Relaxed structures from a DFT study of O at the coincidence interface of Cu(111) with O-terminated α-Al2O3(0001)

They can include metastable forms and reference structures, such as a clean host or a free molecule. Learned potentials proposed many of the starting structures, and made any amorphous part.

A periodic cell (Al32Cu90O61), relaxed in r2SCAN with the first 33 atoms held:
183
Lattice="8.8491 2.1896 0 -6.3208 6.5688 0 -5.0566 1.4597 24.2337" pbc="T T T"
Al -5.668 4.018 20.464
Al -1.266 5.081 20.464
Al -8.868 7.306 20.464
Al -4.425 8.388 20.479
Al -0.605 2.545 20.688
Al 3.775 3.622 20.688
Al -3.803 5.859 20.688
Al 0.632 6.928 20.709
O 2.323 3.228 21.606
O -3.418 7.313 21.606
O -5.859 8.053 21.606
O -2.062 2.115 21.668
O -4.718 2.909 21.668
O -0.275 4.017 21.669
O -2.702 4.812 21.668
O -5.242 5.409 21.669
O -1.436 9.169 21.669
O 1.787 5.976 21.751
O -7.97 6.215 21.751
O -0.77 6.404 21.751
Cu -3.16 3.279 22.769
Cu 0.541 5.309 23.058
Cu -6.769 5.469 23.058
Cu -0.724 7.817 23.058
Cu -5.756 3.238 23.263
Cu -1.898 5.547 23.263
Cu -8.148 7.62 23.263
Cu -0.692 3.242 23.363
Cu 1.855 3.245 23.362
Cu -4.363 5.435 23.363
Cu -5.639 7.639 23.362
Cu -10.747 7.728 23.363
Cu -3.169 7.71 23.362
Cu -3.161 3.28 0.86
Cu 0.626 1.133 1.045
Cu 3.124 1.064 1.045
Cu 1.936 3.261 1.045
Cu -0.653 3.285 1.054
Cu 4.439 3.294 1.054
Cu 6.921 3.296 1.061
Cu -4.42 5.449 1.054
Cu -1.896 5.435 1.061
Cu 0.648 5.462 1.134
Cu 3.189 5.487 1.061
Cu -0.647 7.647 1.134
Cu 1.893 7.676 1.134
Cu -0.638 0.385 3.133
Cu 3.174 2.536 3.098
Cu -1.908 2.57 3.092
Cu 0.638 2.567 3.099
Cu 5.695 2.552 3.138
Cu -3.172 4.717 3.091
Cu -0.637 4.742 3.139
Cu 1.922 4.731 3.133
Cu 4.45 4.739 3.09
Cu -4.442 6.925 3.099
Cu -1.915 6.911 3.133
Cu 3.161 6.922 3.139
Cu 0.632 6.928 3.174
Cu 1.901 1.819 5.144
Cu -0.627 1.84 5.164
Cu 4.439 1.82 5.171
Cu -4.425 3.988 5.18
Cu -1.907 4.022 5.18
Cu 0.631 4.017 5.17
Cu 3.183 3.997 5.163
Cu 5.714 4.014 5.18
Cu -5.689 6.189 5.171
Cu -3.175 6.188 5.164
Cu -0.643 6.206 5.201
Cu 1.9 6.181 5.2
Cu 0.651 8.396 5.201
Cu 0.644 1.067 7.191
Cu -0.661 3.303 7.229
Cu 1.884 3.284 7.191
Cu 4.471 3.297 7.228
Cu -4.422 5.423 7.23
Cu 0.598 5.473 7.249
Cu 1.919 7.619 7.249
Cu -3.138 7.671 7.192
Cu -1.854 1.091 7.259
Cu -3.153 3.278 7.257
Cu 3.153 5.435 7.258
Cu -1.91 5.496 7.26
Cu -0.601 7.69 7.25
Cu 0.516 2.532 9.179
Cu 3.218 2.665 9.181
Cu -4.339 6.826 9.182
Cu -1.915 2.494 9.334
Cu -3.094 4.74 9.335
Cu 1.785 4.748 9.282
Cu 4.4 4.788 9.333
Cu -6.894 6.818 9.283
Cu 0.64 6.927 9.338
Cu -1.819 7.024 9.284
Cu 5.73 2.601 9.361
Cu -5.652 4.683 9.361
Cu -0.687 4.738 9.361
O 1.902 1.818 10.46
Cu -1.105 1.149 11.413
Cu -3.508 1.869 11.42
Cu -1.763 3.678 11.419
Cu -4.201 4.286 11.42
Cu 2.825 4.753 11.413
Cu 0.369 5.487 11.4
Cu -2.342 6.119 11.413
Cu 2.017 7.415 11.4
Cu -0.479 7.878 11.399
Cu 0.781 3.109 11.54
Cu -4.981 6.775 11.541
Cu -2.746 8.709 11.543
O 0.403 1.582 12.809
O -2.041 2.154 12.844
O 4.853 2.637 12.831
O -4.691 2.873 12.846
O 2.44 3.233 12.809
O -0.289 3.97 12.83
O -2.745 4.809 12.845
O -5.193 5.419 12.83
O 1.697 5.936 12.806
O -0.758 6.503 12.805
O -3.47 7.211 12.811
O 0.96 8.345 12.805
Al -5.695 4.006 13.834
Al -1.262 5.111 13.833
Al -8.842 7.288 13.834
Al -4.423 8.388 13.816
Al 0.633 6.928 14.046
Al -0.635 2.544 14.068
Al 3.792 3.649 14.069
Al -3.786 5.832 14.069
O -3.524 1.736 15.048
O 0.904 2.838 15.039
O -1.641 3.734 15.047
O -4.314 4.366 15.048
O 2.777 4.831 15.05
O -6.689 5.024 15.043
O 0.117 5.462 15.042
O -2.255 6.12 15.05
O -4.81 7.018 15.039
O -7.471 7.644 15.049
O -0.378 8.108 15.043
O -3.045 8.738 15.039
Al -3.16 3.279 15.929
Al 1.261 4.374 15.933
Al -6.319 6.56 15.933
Al -1.893 7.661 15.933
Al -5.691 4.007 16.397
Al -1.264 5.107 16.397
Al -8.845 7.291 16.397
Al -4.424 8.388 16.387
O 2.241 3.366 17.243
O -3.256 7.316 17.243
O -5.936 7.912 17.243
O -2.183 2.269 17.25
O -4.523 2.938 17.25
O -0.1 4.04 17.253
O -2.773 4.63 17.25
O -5.349 5.548 17.253
O 1.651 5.728 17.262
O -7.686 6.221 17.262
O -0.916 6.646 17.262
O -1.502 9.007 17.253
Al -0.629 2.549 18.127
Al 3.791 3.641 18.127
Al -3.793 5.836 18.127
Al 0.633 6.928 18.142
Al -3.16 3.279 18.588
Al 1.268 4.371 18.597
Al -6.32 6.568 18.597
Al -1.9 7.656 18.597
O 0.749 2.865 19.431
O -4.757 6.871 19.431
O -2.945 8.858 19.431
O -3.677 1.783 19.46
O -1.606 3.579 19.46
O -4.197 4.474 19.46
O 2.821 4.696 19.457
O -6.837 5.075 19.489
O 0.233 5.565 19.489
O -2.396 6.148 19.457
O -7.378 7.751 19.457
O -0.349 7.955 19.489

A periodic cell (Al32Cu90O61), relaxed in r2SCAN with the first 33 atoms held:
183
Lattice="8.8491 2.1896 0 -6.3208 6.5688 0 -5.0566 1.4597 24.2337" pbc="T T T"
Al -5.668 4.018 20.464
Al -1.266 5.081 20.464
Al -8.868 7.306 20.464
Al -4.425 8.388 20.479
Al -0.605 2.545 20.688
Al 3.775 3.622 20.688
Al -3.803 5.859 20.688
Al 0.632 6.928 20.709
O 2.323 3.228 21.606
O -3.418 7.313 21.606
O -5.859 8.053 21.606
O -2.062 2.115 21.668
O -4.718 2.909 21.668
O -0.275 4.017 21.669
O -2.702 4.812 21.668
O -5.242 5.409 21.669
O -1.436 9.169 21.669
O 1.787 5.976 21.751
O -7.97 6.215 21.751
O -0.77 6.404 21.751
Cu -3.16 3.279 22.769
Cu 0.541 5.309 23.058
Cu -6.769 5.469 23.058
Cu -0.724 7.817 23.058
Cu -5.756 3.238 23.263
Cu -1.898 5.547 23.263
Cu -8.148 7.62 23.263
Cu -0.692 3.242 23.363
Cu 1.855 3.245 23.362
Cu -4.363 5.435 23.363
Cu -5.639 7.639 23.362
Cu -10.747 7.728 23.363
Cu -3.169 7.71 23.362
Cu -3.16 3.219 0.857
Cu 3.126 1.007 1.042
Cu 1.936 3.199 1.033
Cu -4.42 5.392 1.044
Cu -1.894 5.374 1.044
Cu 0.622 1.077 1.06
Cu -0.651 3.225 1.054
Cu 4.439 3.238 1.054
Cu 6.926 3.235 1.062
Cu 0.651 5.405 1.131
Cu 3.188 5.43 1.065
Cu -0.645 7.59 1.127
Cu 1.895 7.619 1.135
Cu -0.631 0.267 3.141
Cu -1.9 2.442 3.088
Cu 3.172 2.423 3.094
Cu 5.696 2.434 3.132
Cu 0.64 2.456 3.111
Cu -3.168 4.592 3.065
Cu -0.635 4.623 3.128
Cu 1.919 4.618 3.131
Cu 4.449 4.619 3.093
Cu -4.439 6.81 3.095
Cu -1.911 6.793 3.112
Cu 3.165 6.809 3.14
Cu 0.636 6.813 3.167
Cu 1.904 1.652 5.146
Cu -1.899 3.816 5.149
Cu -3.167 6.004 5.129
Cu -0.612 1.661 5.179
Cu -4.417 3.811 5.169
Cu 3.176 3.831 5.164
Cu 5.709 3.828 5.174
Cu 0.631 3.856 5.184
Cu -5.675 6.024 5.183
Cu -0.635 6.031 5.174
Cu 1.902 6.024 5.204
Cu -1.884 8.213 5.154
Cu 0.659 8.228 5.19
Cu -3.157 3.016 7.244
Cu 1.873 3.066 7.205
Cu 4.434 3.056 7.222
Cu -4.403 5.192 7.218
Cu -1.893 5.185 7.163
Cu -5.651 7.422 7.227
Cu -3.149 7.415 7.162
Cu -0.585 7.465 7.203
Cu -1.841 0.876 7.254
Cu -0.623 3.048 7.253
Cu 3.143 5.231 7.253
Cu 0.612 5.271 7.264
Cu 1.932 7.437 7.265
Cu -1.814 6.526 9.073
Cu 3.051 2.305 9.171
Cu -4.355 6.55 9.226
Cu 0.611 2.17 9.309
Cu -1.901 2.289 9.344
Cu -3.089 4.422 9.303
Cu -0.591 4.434 9.335
Cu 1.807 4.436 9.318
Cu 4.356 4.491 9.309
Cu 0.703 6.699 9.339
Cu -0.541 8.955 9.253
Cu -5.661 4.429 9.357
Cu -6.871 6.625 9.35
O -1.906 7.919 10.42
Cu -1.036 1.263 11.402
Cu 0.891 3.142 11.448
Cu -1.715 3.755 11.386
Cu -4.228 4.499 11.401
Cu 2.84 4.898 11.39
Cu -6.748 5.246 11.427
Cu 0.336 5.482 11.417
Cu -2.43 6.251 11.444
Cu -5.046 7.052 11.429
Cu -3.475 2.069 11.465
Cu -0.329 8.071 11.532
Cu 3.349 2.415 11.583
O 0.413 1.634 12.815
O 4.858 2.733 12.827
O -4.696 2.932 12.849
O -0.3 4.025 12.814
O -2.751 4.894 12.795
O -5.205 5.487 12.832
O 1.699 5.979 12.81
O -7.857 6.211 12.844
O -0.741 6.557 12.792
O -3.502 7.309 12.785
O -2.026 2.204 12.851
O 2.385 3.326 12.879
Al -5.689 4.065 13.834
Al -1.264 5.167 13.818
Al -4.436 8.434 13.848
Al -8.849 7.353 13.852
Al -3.808 5.892 14.049
Al -0.636 2.609 14.056
Al 3.806 3.705 14.088
Al 0.632 6.965 14.063
O 0.893 2.881 15.048
O -1.653 3.787 15.035
O -4.309 4.415 15.047
O 0.112 5.5 15.047
O -2.264 6.17 15.026
O -4.813 7.062 15.049
O -0.381 8.154 15.047
O -3.047 8.786 15.049
O -3.522 1.785 15.069
O 2.778 4.878 15.058
O -6.692 5.066 15.051
O -7.468 7.694 15.052
Al -3.16 3.326 15.934
Al 1.261 4.413 15.938
Al -6.324 6.599 15.937
Al -1.896 7.697 15.931
Al -5.692 4.039 16.399
Al -1.264 5.138 16.389
Al -8.847 7.326 16.406
Al -4.425 8.419 16.402
O 2.24 3.396 17.247
O -2.771 4.66 17.248
O -3.257 7.34 17.244
O -5.937 7.938 17.248
O -2.183 2.301 17.254
O -4.524 2.968 17.256
O -0.104 4.067 17.253
O -5.351 5.577 17.256
O 1.651 5.754 17.265
O -7.689 6.248 17.265
O -0.918 6.674 17.257
O -1.504 9.033 17.257
Al -0.629 2.573 18.13
Al 3.791 3.665 18.131
Al -3.794 5.857 18.129
Al 0.63 6.95 18.142
Al -3.161 3.294 18.59
Al 1.267 4.387 18.599
Al -6.322 6.582 18.6
Al -1.902 7.67 18.597
O 0.748 2.877 19.432
O -4.758 6.881 19.433
O -2.947 8.868 19.43
O -3.677 1.793 19.461
O -1.607 3.588 19.461
O -4.199 4.485 19.459
O 2.821 4.705 19.459
O -6.838 5.084 19.489
O 0.23 5.575 19.488
O -2.396 6.158 19.457
O -7.381 7.761 19.458
O -0.35 7.963 19.488

A periodic cell (Al32Cu90O61), relaxed in r2SCAN with the first 33 atoms held:
183
Lattice="8.8491 2.1896 0 -6.3208 6.5688 0 -5.0566 1.4597 24.2337" pbc="T T T"
Al -5.668 4.018 20.464
Al -1.266 5.081 20.464
Al -8.868 7.306 20.464
Al -4.425 8.388 20.479
Al -0.605 2.545 20.688
Al 3.775 3.622 20.688
Al -3.803 5.859 20.688
Al 0.632 6.928 20.709
O 2.323 3.228 21.606
O -3.418 7.313 21.606
O -5.859 8.053 21.606
O -2.062 2.115 21.668
O -4.718 2.909 21.668
O -0.275 4.017 21.669
O -2.702 4.812 21.668
O -5.242 5.409 21.669
O -1.436 9.169 21.669
O 1.787 5.976 21.751
O -7.97 6.215 21.751
O -0.77 6.404 21.751
Cu -3.16 3.279 22.769
Cu 0.541 5.309 23.058
Cu -6.769 5.469 23.058
Cu -0.724 7.817 23.058
Cu -5.756 3.238 23.263
Cu -1.898 5.547 23.263
Cu -8.148 7.62 23.263
Cu -0.692 3.242 23.363
Cu 1.855 3.245 23.362
Cu -4.363 5.435 23.363
Cu -5.639 7.639 23.362
Cu -10.747 7.728 23.363
Cu -3.169 7.71 23.362
Cu -3.158 3.343 0.857
Cu 3.124 1.125 1.048
Cu 0.634 1.195 1.029
Cu -0.651 3.346 1.046
Cu 4.441 3.354 1.048
Cu 1.94 3.331 1.058
Cu 6.922 3.355 1.05
Cu -4.417 5.511 1.06
Cu -1.894 5.5 1.069
Cu 0.651 5.524 1.133
Cu 3.193 5.549 1.054
Cu -0.645 7.708 1.136
Cu 1.893 7.737 1.13
Cu -0.635 0.504 3.118
Cu -1.906 2.692 3.073
Cu 0.641 2.686 3.089
Cu 3.183 2.661 3.102
Cu 5.698 2.676 3.133
Cu -3.168 4.852 3.098
Cu -0.63 4.863 3.135
Cu 1.931 4.859 3.134
Cu 4.458 4.868 3.077
Cu -4.441 7.049 3.103
Cu -1.91 7.037 3.142
Cu 3.162 7.046 3.138
Cu 0.635 7.048 3.173
Cu -0.625 2.014 5.143
Cu 1.912 2.004 5.141
Cu 4.451 2.004 5.183
Cu -4.423 4.193 5.172
Cu -1.904 4.205 5.157
Cu 0.647 4.192 5.159
Cu 3.208 4.191 5.155
Cu 5.716 4.202 5.165
Cu -5.692 6.375 5.174
Cu -3.171 6.383 5.178
Cu -0.635 6.378 5.205
Cu 1.903 6.365 5.206
Cu 0.649 8.567 5.191
Cu -1.863 1.306 7.226
Cu 0.658 1.325 7.184
Cu -3.178 3.544 7.218
Cu -0.651 3.538 7.181
Cu 1.948 3.541 7.166
Cu 4.484 3.533 7.245
Cu -4.42 5.722 7.244
Cu -3.122 7.933 7.214
Cu -1.916 5.727 7.255
Cu 0.617 5.69 7.255
Cu 3.173 5.704 7.254
Cu -0.601 7.891 7.265
Cu 1.911 7.86 7.261
Cu 0.721 2.908 9.094
Cu -2.009 2.835 9.178
Cu 5.728 2.801 9.339
Cu 3.183 2.951 9.283
Cu -5.593 5.032 9.331
Cu 4.411 5.043 9.338
Cu -3.149 5.054 9.343
Cu -0.711 5.069 9.32
Cu 1.838 5.082 9.296
Cu -6.84 7.104 9.26
Cu -4.302 7.295 9.251
Cu -1.871 7.292 9.333
Cu 0.649 7.189 9.369
O -0.585 2.306 10.434
Cu 5.234 3.974 11.428
Cu -4.23 4.239 11.405
Cu 2.83 4.589 11.377
Cu 0.383 5.397 11.441
Cu -2.301 6.117 11.404
Cu -4.92 6.679 11.44
Cu 2.086 7.212 11.409
Cu -0.528 7.914 11.416
Cu -2.911 8.502 11.411
Cu 0.998 2.919 11.523
Cu -1.808 3.673 11.471
Cu -7.384 7.402 11.592
O -2.031 2.056 12.808
O 2.407 3.164 12.791
O -0.321 3.924 12.795
O -2.747 4.764 12.822
O 4.141 5.001 12.842
O -5.201 5.356 12.847
O -0.757 6.466 12.805
O -3.462 7.167 12.812
O -5.872 8.083 12.829
O 0.957 8.285 12.83
O -1.488 9.151 12.829
O 1.681 5.866 12.851
Al -5.696 3.95 13.842
Al -1.259 5.064 13.829
Al -4.416 8.32 13.84
Al -8.874 7.247 13.853
Al -0.629 2.506 14.042
Al 3.794 3.599 14.06
Al -3.8 5.779 14.063
Al 0.63 6.874 14.068
O 0.904 2.798 15.04
O -1.647 3.69 15.038
O -2.261 6.079 15.039
O -7.474 7.606 15.044
O -3.046 8.701 15.037
O -3.532 1.698 15.057
O -4.314 4.319 15.05
O 2.777 4.779 15.051
O -6.69 4.981 15.057
O 0.11 5.418 15.051
O -4.802 6.969 15.055
O -0.38 8.065 15.051
Al -3.158 3.244 15.932
Al 1.26 4.335 15.935
Al -6.323 6.527 15.934
Al -1.898 7.621 15.934
Al -5.692 3.978 16.402
Al -1.266 5.074 16.394
Al -8.846 7.264 16.404
Al -4.429 8.359 16.397
O 2.24 3.339 17.246
O -2.775 4.606 17.25
O -3.256 7.292 17.244
O -5.941 7.887 17.245
O -2.184 2.244 17.253
O -4.523 2.914 17.254
O -0.101 4.014 17.253
O -5.351 5.522 17.258
O 1.648 5.701 17.264
O -7.687 6.197 17.265
O -0.919 6.618 17.261
O -1.506 8.981 17.254
Al -0.63 2.529 18.13
Al 3.79 3.621 18.129
Al -3.794 5.816 18.129
Al 0.63 6.906 18.142
Al -3.161 3.266 18.589
Al 1.268 4.358 18.598
Al -6.321 6.553 18.599
Al -1.9 7.643 18.598
O 0.748 2.856 19.431
O -4.757 6.863 19.431
O -2.944 8.848 19.433
O -3.678 1.773 19.46
O -1.607 3.571 19.46
O -4.196 4.465 19.461
O 2.821 4.688 19.457
O -6.838 5.064 19.489
O 0.234 5.556 19.489
O -2.397 6.139 19.457
O -7.378 7.741 19.459
O -0.349 7.947 19.488

A periodic cell (Al32Cu90O61), relaxed in r2SCAN with the first 33 atoms held:
183
Lattice="8.8491 2.1896 0 -6.3208 6.5688 0 -5.0566 1.4597 24.2337" pbc="T T T"
Al -5.668 4.018 20.464
Al -1.266 5.081 20.464
Al -8.868 7.306 20.464
Al -4.425 8.388 20.479
Al -0.605 2.545 20.688
Al 3.775 3.622 20.688
Al -3.803 5.859 20.688
Al 0.632 6.928 20.709
O 2.323 3.228 21.606
O -3.418 7.313 21.606
O -5.859 8.053 21.606
O -2.062 2.115 21.668
O -4.718 2.909 21.668
O -0.275 4.017 21.669
O -2.702 4.812 21.668
O -5.242 5.409 21.669
O -1.436 9.169 21.669
O 1.787 5.976 21.751
O -7.97 6.215 21.751
O -0.77 6.404 21.751
Cu -3.16 3.279 22.769
Cu 0.541 5.309 23.058
Cu -6.769 5.469 23.058
Cu -0.724 7.817 23.058
Cu -5.756 3.238 23.263
Cu -1.898 5.547 23.263
Cu -8.148 7.62 23.263
Cu -0.692 3.242 23.363
Cu 1.855 3.245 23.362
Cu -4.363 5.435 23.363
Cu -5.639 7.639 23.362
Cu -10.747 7.728 23.363
Cu -3.169 7.71 23.362
Cu -3.162 3.28 0.859
Cu 0.625 1.133 1.043
Cu 3.122 1.063 1.042
Cu 1.935 3.261 1.043
Cu -0.655 3.283 1.051
Cu 4.436 3.295 1.051
Cu 6.919 3.295 1.056
Cu -4.42 5.448 1.051
Cu -1.896 5.434 1.056
Cu 0.646 5.462 1.13
Cu 3.188 5.488 1.056
Cu -0.648 7.648 1.13
Cu 1.892 7.675 1.13
Cu -0.641 0.384 3.123
Cu 3.171 2.535 3.093
Cu -1.912 2.567 3.085
Cu 0.636 2.566 3.094
Cu 5.691 2.553 3.133
Cu -3.171 4.717 3.085
Cu -0.64 4.739 3.134
Cu 1.92 4.732 3.122
Cu 4.446 4.74 3.084
Cu -4.444 6.924 3.094
Cu -1.916 6.909 3.122
Cu 3.161 6.923 3.134
Cu 0.63 6.928 3.164
Cu 1.898 1.818 5.137
Cu -0.63 1.838 5.154
Cu 4.434 1.813 5.162
Cu -4.424 3.994 5.171
Cu -1.905 4.016 5.171
Cu 0.635 4.017 5.163
Cu 3.18 3.998 5.152
Cu 5.703 4.014 5.171
Cu -5.695 6.193 5.162
Cu -3.176 6.186 5.153
Cu -0.643 6.204 5.186
Cu 1.898 6.184 5.186
Cu 0.646 8.394 5.186
Cu -1.861 1.079 7.235
Cu 0.644 1.072 7.183
Cu -3.155 3.276 7.244
Cu -0.633 3.301 7.217
Cu 1.884 3.278 7.182
Cu 4.453 3.27 7.216
Cu -4.438 5.449 7.218
Cu 3.141 5.444 7.233
Cu -1.9 5.497 7.233
Cu 0.607 5.476 7.239
Cu 1.906 7.626 7.24
Cu -3.146 7.669 7.182
Cu -0.604 7.676 7.239
Cu 0.614 2.452 9.218
Cu 3.099 2.615 9.217
Cu 4.298 4.696 9.248
Cu -4.324 6.951 9.22
Cu -1.789 2.454 9.252
Cu 5.733 2.579 9.332
Cu -5.676 4.688 9.334
Cu 1.759 4.7 9.291
Cu -0.673 4.753 9.332
Cu -3.124 4.871 9.25
Cu -6.845 6.821 9.293
Cu 0.638 6.926 9.348
Cu -1.849 7.066 9.291
O -3.16 3.277 10.479
Cu -1.061 1.134 11.419
Cu 2.783 4.718 11.419
Cu 0.363 5.469 11.407
Cu -2.356 6.17 11.418
Cu 2.031 7.422 11.407
Cu -0.495 7.89 11.407
Cu 0.96 3.062 11.454
Cu -1.549 3.662 11.5
Cu 5.216 3.879 11.499
Cu -4.297 4.48 11.501
Cu -5.035 6.958 11.452
Cu -2.881 8.574 11.453
O 0.419 1.582 12.807
O -2.025 2.143 12.829
O 2.429 3.217 12.807
O -2.745 4.83 12.829
O 4.138 5.052 12.829
O 1.694 5.935 12.807
O -0.759 6.505 12.806
O -3.481 7.227 12.808
O 0.961 8.344 12.806
O -0.267 3.978 12.855
O -5.213 5.435 12.853
O -1.474 9.181 12.854
Al -5.7 3.994 13.841
Al -1.271 5.12 13.841
Al -8.832 7.29 13.841
Al -4.425 8.388 13.829
Al 0.632 6.928 14.045
Al -0.635 2.548 14.071
Al 3.793 3.646 14.07
Al -3.791 5.832 14.07
O -3.521 1.738 15.049
O 0.901 2.837 15.043
O -1.646 3.737 15.049
O -4.315 4.361 15.049
O -6.69 5.021 15.047
O 0.113 5.464 15.047
O -4.809 7.017 15.043
O -0.377 8.109 15.047
O -3.046 8.741 15.043
O 2.773 4.824 15.053
O -2.261 6.126 15.053
O -7.466 7.645 15.053
Al -3.161 3.279 15.932
Al 1.258 4.375 15.937
Al -6.319 6.557 15.937
Al -1.893 7.663 15.937
Al -5.692 4.005 16.4
Al -1.266 5.107 16.401
Al -8.845 7.293 16.401
Al -4.425 8.388 16.395
O 2.239 3.366 17.246
O -3.256 7.317 17.246
O -5.936 7.911 17.246
O -2.183 2.269 17.252
O -4.523 2.937 17.252
O -0.102 4.04 17.254
O -2.775 4.63 17.252
O -5.349 5.547 17.254
O 1.65 5.727 17.264
O -7.686 6.221 17.264
O -0.917 6.647 17.264
O -1.503 9.007 17.254
Al -0.629 2.548 18.13
Al 3.79 3.641 18.129
Al -3.794 5.836 18.13
Al 0.632 6.928 18.144
Al -3.161 3.279 18.59
Al 1.268 4.371 18.599
Al -6.321 6.568 18.599
Al -1.9 7.656 18.599
O 0.749 2.865 19.432
O -4.757 6.871 19.432
O -2.945 8.858 19.432
O -3.678 1.783 19.46
O -1.607 3.579 19.46
O -4.198 4.474 19.46
O 2.822 4.696 19.458
O -6.837 5.074 19.489
O 0.233 5.565 19.489
O -2.396 6.148 19.458
O -7.379 7.751 19.458
O -0.349 7.955 19.489

A periodic cell (Al32Cu89O61), relaxed in r2SCAN with the first 33 atoms held:
182
Lattice="8.8491 2.1896 0 -6.3208 6.5688 0 -5.0566 1.4597 24.2337" pbc="T T T"
Al -5.668 4.018 20.464
Al -1.266 5.081 20.464
Al -8.868 7.306 20.464
Al -4.425 8.388 20.479
Al -0.605 2.545 20.688
Al 3.775 3.622 20.688
Al -3.803 5.859 20.688
Al 0.632 6.928 20.709
O 2.323 3.228 21.606
O -3.418 7.313 21.606
O -5.859 8.053 21.606
O -2.062 2.115 21.668
O -4.718 2.909 21.668
O -0.275 4.017 21.669
O -2.702 4.812 21.668
O -5.242 5.409 21.669
O -1.436 9.169 21.669
O 1.787 5.976 21.751
O -7.97 6.215 21.751
O -0.77 6.404 21.751
Cu -3.16 3.279 22.769
Cu 0.541 5.309 23.058
Cu -6.769 5.469 23.058
Cu -0.724 7.817 23.058
Cu -5.756 3.238 23.263
Cu -1.898 5.547 23.263
Cu -8.148 7.62 23.263
Cu -0.692 3.242 23.363
Cu 1.855 3.245 23.362
Cu -4.363 5.435 23.363
Cu -5.639 7.639 23.362
Cu -10.747 7.728 23.363
Cu -3.169 7.71 23.362
Cu -3.164 3.226 0.866
Cu 1.932 3.207 1.047
Cu 3.127 1.014 1.054
Cu 0.621 1.082 1.067
Cu -0.652 3.23 1.063
Cu 4.435 3.243 1.065
Cu 6.922 3.241 1.068
Cu -4.422 5.401 1.054
Cu -1.894 5.382 1.054
Cu 0.649 5.409 1.139
Cu 3.186 5.435 1.072
Cu -0.647 7.596 1.135
Cu 1.893 7.624 1.137
Cu -0.639 0.278 3.147
Cu 3.166 2.435 3.119
Cu -1.911 2.455 3.101
Cu 0.635 2.465 3.132
Cu -3.172 4.611 3.082
Cu -0.635 4.631 3.144
Cu 4.44 4.631 3.112
Cu -4.442 6.827 3.116
Cu -1.914 6.807 3.135
Cu 3.159 6.822 3.147
Cu 5.688 2.445 3.151
Cu 1.916 4.627 3.153
Cu 0.632 6.825 3.176
Cu -0.631 1.675 5.189
Cu 1.898 1.676 5.19
Cu -4.425 3.837 5.182
Cu -1.906 3.84 5.165
Cu 3.167 3.843 5.209
Cu 5.692 3.843 5.201
Cu 0.635 3.864 5.222
Cu -5.686 6.042 5.192
Cu -3.173 6.036 5.164
Cu -0.635 6.046 5.191
Cu 1.896 6.041 5.217
Cu -1.895 8.234 5.194
Cu 0.649 8.242 5.207
Cu -4.413 5.227 7.234
Cu -1.897 5.221 7.188
Cu -5.673 7.445 7.233
Cu -3.157 7.468 7.236
Cu -0.596 7.486 7.227
Cu -1.871 0.891 7.281
Cu -3.169 3.047 7.251
Cu -0.634 3.066 7.258
Cu 1.892 3.073 7.312
Cu 4.408 3.072 7.301
Cu 0.61 5.29 7.288
Cu 3.136 5.26 7.27
Cu 1.918 7.455 7.279
Cu -1.805 6.55 9.115
Cu -4.366 6.604 9.233
Cu 0.579 2.198 9.317
Cu -1.922 2.306 9.345
Cu -0.601 4.449 9.344
Cu -3.095 4.47 9.309
Cu 4.369 4.553 9.322
Cu -0.584 8.963 9.319
Cu -5.675 4.465 9.373
Cu 1.796 4.5 9.359
Cu -6.886 6.641 9.352
Cu 0.683 6.726 9.371
Cu 3.015 2.402 9.528
O -1.951 7.898 10.441
Cu -0.986 1.292 11.391
Cu -1.724 3.761 11.388
Cu -4.259 4.376 11.401
Cu 2.947 4.56 11.434
Cu 2.051 7.422 11.434
Cu -3.431 1.961 11.452
Cu 1.017 3.081 11.463
Cu 0.386 5.435 11.45
Cu -2.495 6.348 11.484
Cu -5.028 7.002 11.457
Cu -0.486 8.111 11.614
O -2.75 4.907 12.749
O 0.43 1.628 12.805
O -2.005 2.21 12.843
O 4.877 2.757 12.799
O -4.678 2.929 12.838
O 2.403 3.332 12.841
O -0.301 4.015 12.794
O -5.217 5.46 12.803
O 1.694 5.994 12.81
O -7.902 6.212 12.81
O -0.732 6.53 12.793
O -3.513 7.269 12.799
Al -5.699 4.048 13.827
Al -1.269 5.153 13.812
Al -4.384 8.457 13.794
Al -8.848 7.366 13.856
Al 3.8 3.68 14.041
Al -3.82 5.895 14.048
Al -0.614 2.604 14.058
Al 0.629 6.958 14.062
O 0.908 2.878 15.036
O -1.653 3.778 15.023
O -4.308 4.41 15.029
O 2.786 4.873 15.05
O -6.691 5.066 15.043
O 0.112 5.491 15.043
O -2.264 6.16 15.019
O -4.816 7.069 15.036
O -7.464 7.691 15.044
O -0.38 8.151 15.04
O -3.035 8.78 15.031
O -3.528 1.782 15.062
Al -3.163 3.32 15.926
Al 1.269 4.407 15.928
Al -6.319 6.599 15.931
Al -1.895 7.691 15.924
Al -5.691 4.034 16.392
Al -1.262 5.133 16.384
Al -8.849 7.323 16.403
Al -4.427 8.415 16.378
O -2.182 2.298 17.25
O 2.241 3.39 17.239
O -0.102 4.062 17.247
O -2.771 4.656 17.241
O -5.349 5.573 17.249
O -3.257 7.339 17.234
O -5.935 7.936 17.243
O -4.523 2.966 17.252
O 1.651 5.751 17.26
O -7.688 6.246 17.261
O -0.918 6.67 17.253
O -1.503 9.029 17.254
Al -0.627 2.569 18.126
Al 3.79 3.662 18.126
Al -3.793 5.857 18.123
Al 0.631 6.947 18.139
Al -3.16 3.292 18.586
Al 1.267 4.384 18.593
Al -6.321 6.581 18.595
Al -1.902 7.67 18.592
O 0.749 2.876 19.431
O -4.757 6.879 19.431
O -2.947 8.867 19.43
O -3.677 1.792 19.46
O -1.607 3.587 19.46
O -4.198 4.484 19.458
O 2.82 4.703 19.457
O -6.837 5.084 19.488
O 0.231 5.573 19.487
O -2.395 6.158 19.454
O -7.38 7.76 19.457
O -0.35 7.962 19.487
